Relaxed structures: P4/mcc NbTe4(100) on Fm-3m TiC(100)

1 cell of NbTe4(100) on 5 of TiC(100), with [001] along [01-3]; the film is strained by +4.4% and −0.8% in the plane and −0.3% along its normal. The learned potential PET-MAD placed the film on the substrate, for up to three pairs of terminations. DFT then relaxed up to 6 Å on each side of the interface, with the rest of the substrate held and the rest of the film rigid, and the same atoms of each slab alone.

The interface (30 C, 4 Nb, 16 Te and 30 Ti atoms), relaxed in r2SCAN+rVV10:
80
Lattice="3.0589 6.1178 0 -6.1178 3.0589 0 0 0 38.4" pbc="T T F"
C -0.001 0 7.369
C -3.06 3.059 7.369
C -0.001 3.059 7.369
C -3.06 6.118 7.369
C -0.001 6.118 7.369
Ti -1.531 1.53 7.469
Ti -4.59 4.589 7.469
Ti -1.531 4.589 7.469
Ti 1.528 4.589 7.469
Ti -1.531 7.648 7.469
C -1.531 1.529 9.542
C -4.59 4.588 9.542
C -1.531 4.588 9.542
C 1.528 4.588 9.542
C -1.531 7.647 9.542
Ti -0.001 0.002 9.558
Ti -3.06 3.061 9.558
Ti -0.001 3.061 9.558
Ti -3.06 6.12 9.558
Ti -0.001 6.12 9.558
Ti -1.531 1.532 11.703
C -3.059 3.058 11.695
C 0 3.058 11.695
Ti -4.589 4.591 11.703
Ti -1.531 4.591 11.703
Ti 1.528 4.591 11.703
C -3.059 6.117 11.695
C 0 6.117 11.695
C 3.059 6.117 11.695
Ti -1.53 7.65 11.703
Ti -3.06 3.062 13.846
Ti -0.002 3.058 13.845
Ti -3.06 6.118 13.847
Ti 0 6.12 13.845
Ti -3.059 9.174 13.845
C -1.53 1.53 13.869
C -4.587 4.588 13.876
C -1.533 4.588 13.869
C 1.532 4.59 13.869
C -1.532 7.648 13.877
Ti -1.53 1.529 15.984
C -6.112 3.062 16.047
C -3.066 3.055 16.047
C 0.007 3.055 16.025
Ti -4.594 4.591 15.992
Ti -1.526 4.596 15.985
Ti 1.525 4.581 15.984
C -3.06 6.118 16.044
C -0.008 6.121 16.025
Ti -1.525 7.644 15.992
Ti -3.009 3.059 18.097
Ti -0.035 3.084 18.098
Ti -3.06 6.117 18.108
Ti 0.034 6.092 18.099
Ti 3.008 6.116 18.097
C -1.53 1.528 18.177
C -4.563 4.573 18.239
C -1.524 4.572 18.182
C 1.523 4.603 18.182
C -1.556 7.661 18.239
Te -4.87 5.046 20.402
Te -1.264 7.172 20.401
Te -1.931 3.642 21.682
Te 1.911 5.504 21.689
Nb -4.596 3.047 22.547
Nb -3.067 6.101 22.564
Te 0.392 2.471 23.459
Te -0.407 6.678 23.458
Te -3.011 4.152 24.681
Te -3.117 8.051 24.681
Te -4.763 5.039 26.855
Te -1.365 7.165 26.857
Te -1.861 3.592 28.139
Te 1.857 5.559 28.135
Nb -4.589 3.049 28.959
Nb -3.064 6.111 28.959
Te 0.424 2.446 30.081
Te -0.437 6.7 30.082
Te -3.286 4.308 31.167
Te -2.835 7.904 31.169

The strained slab of P4/mcc NbTe4(100) alone (4 Nb and 16 Te atoms), relaxed in r2SCAN+rVV10:
20
Lattice="3.0589 6.1178 0 -6.1178 3.0589 0 0 0 24" pbc="T T F"
Te -4.386 4.833 6.636
Te -1.728 7.328 6.636
Te -1.937 3.611 7.739
Te 1.943 5.495 7.74
Nb -4.586 3.021 8.825
Nb -3.057 6.081 8.825
Te 0.31 2.486 9.67
Te -0.305 6.616 9.67
Te -2.951 4.118 10.929
Te -3.16 8.046 10.93
Te -4.752 5.021 13.027
Te -1.355 7.147 13.029
Te -1.85 3.574 14.311
Te 1.868 5.541 14.307
Nb -4.579 3.031 15.132
Nb -3.054 6.093 15.131
Te 0.434 2.427 16.253
Te -0.426 6.682 16.254
Te -3.275 4.29 17.34
Te -2.824 7.886 17.341
